Relaxed crystal structures

CuPN2 (Pna21), relaxed in r2SCANh:
{"group": "Pna2_1", "cell": {"a": 4.958, "b": 6.276, "c": 4.937}, "sites": [["Cu", "4a", 0.0644, 0.1297, 0], ["P", "4a", 0.0605, 0.6234, -0.0094], ["N", "4a", 0.0419, 0.5836, 0.3193], ["N", "4a", 0.1217, 0.1662, 0.4102]]}

CuPN2 (I-42d), relaxed in r2SCANh:
{"group": "I-42d", "cell": {"a": 4.468, "c": 7.645}, "sites": [["P", "4a", 0, 0, 0], ["Cu", "4b", 0, 0, 0.5], ["N", "8d", 0.1637, 0.25, 0.125]]}

MgWN2 (P63/mmc), relaxed in r2SCANh:
{"group": "P6_3/mmc", "cell": {"a": 2.901, "c": 10.541}, "sites": [["Mg", "2a", 0, 0, 0], ["W", "2d", "1/3", "2/3", 0.75], ["N", "4f", "1/3", "2/3", 0.1273]]}

BeWN2 (R3m), relaxed in r2SCANh:
{"group": "R3m", "cell": {"a": 2.84, "c": 15.127}, "sites": [["Be", "3a", 0, 0, 0.2905], ["W", "3a", 0, 0, 0.7684], ["N", "3a", 0, 0, 0.0093], ["N", "3a", 0, 0, 0.1835]]}

BeWN2 (P63mc), relaxed in r2SCANh:
{"group": "P6_3mc", "cell": {"a": 2.843, "c": 10.058}, "sites": [["Be", "2b", "1/3", "2/3", 0.4218], ["W", "2a", 0, 0, 0.1391], ["N", "2b", "1/3", "2/3", 0.0001], ["N", "2b", "1/3", "2/3", 0.2617]]}

BeWN2 (Pnnm), relaxed in r2SCANh:
{"group": "Pnnm", "cell": {"a": 5.026, "b": 10.011, "c": 2.811}, "sites": [["Be", "4g", 0.7888, 0.9627, 0], ["W", "4g", 0.5137, 0.2452, 0], ["N", "4g", 0.8605, 0.1229, 0], ["N", "4g", 0.8285, 0.3821, 0]]}

BeTiN2 (P63mc), relaxed in r2SCANh:
{"group": "P6_3mc", "cell": {"a": 2.943, "c": 9.402}, "sites": [["Be", "2a", 0, 0, 0.435], ["Ti", "2b", "1/3", "2/3", 0.6562], ["N", "2b", "1/3", "2/3", 0.0135], ["N", "2a", 0, 0, 0.2578]]}

BeTiN2 (Pnma), relaxed in r2SCANh:
{"group": "Pnma", "cell": {"a": 10.256, "b": 2.9, "c": 4.766}, "sites": [["Be", "4c", 0.0551, 0.25, 0.6289], ["Ti", "4c", 0.8481, 0.25, -0.0714], ["N", "4c", 0.198, 0.25, 0.8017], ["N", "4c", 0.0358, 0.25, 0.2684]]}

BeHfN2 (P21/c), relaxed in r2SCAN:
{"group": "P2_1/c", "cell": {"a": 5.341, "b": 5.354, "c": 5.532, "beta": 96.9}, "sites": [["Hf", "4e", 0.336, 0.0775, 0.2424], ["Be", "4e", 0.106, 0.8302, -0.1136], ["N", "4e", 0.0604, 0.3398, 0.3468], ["N", "4e", 0.5901, 0.2546, 0.0258]]}

BeTiN2 (P21/c), relaxed in r2SCANh:
{"group": "P2_1/c", "cell": {"a": 4.859, "b": 5.257, "c": 5.785, "beta": 88.37}, "sites": [["Ti", "4e", 0.3135, 0.1281, 0.1799], ["Be", "4e", 0.1365, 0.6546, 0.0991], ["N", "4e", 0.0058, 0.3636, 0.1861], ["N", "4e", 0.5324, 0.2346, -0.0908]]}

BeWN2 (Pbca), relaxed in r2SCANh:
{"group": "Pbca", "cell": {"a": 5.753, "b": 4.914, "c": 10.061}, "sites": [["Be", "8c", 0.8426, 0.8852, 0.96], ["W", "8c", 0.1233, 0.7599, 0.2558], ["N", "8c", 0.8862, 0.9274, 0.1196], ["N", "8c", 0.3607, 0.9209, 0.1221]]}

BeTiN2 (Pnma), relaxed in r2SCANh:
{"group": "Pnma", "cell": {"a": 4.363, "b": 2.94, "c": 10.956}, "sites": [["Be", "4c", 0.6859, 0.75, 0.1702], ["Ti", "4c", 0.233, 0.25, 0.0777], ["N", "4c", 0.7638, 0.25, 0.0727], ["N", "4c", 0.2957, 0.75, 0.1834]]}

BeTiN2 (C2/m), relaxed in r2SCANh:
{"group": "C2/m", "cell": {"a": 10.445, "b": 2.877, "c": 5.229, "beta": 117.17}, "sites": [["Be", "4i", 0.9534, 0, 0.7675], ["Ti", "4i", 0.2308, 0, 0.7407], ["N", "4i", 0.1315, 0, 0.9936], ["N", "4i", 0.6249, 0, 0.4466]]}

BeTiN2 (I-42d), relaxed in r2SCANh:
{"group": "I-42d", "cell": {"a": 4.247, "c": 8.698}, "sites": [["Be", "4a", 0, 0, 0], ["Ti", "4b", 0, 0, 0.5], ["N", "8d", 0.2281, 0.25, 0.125]]}
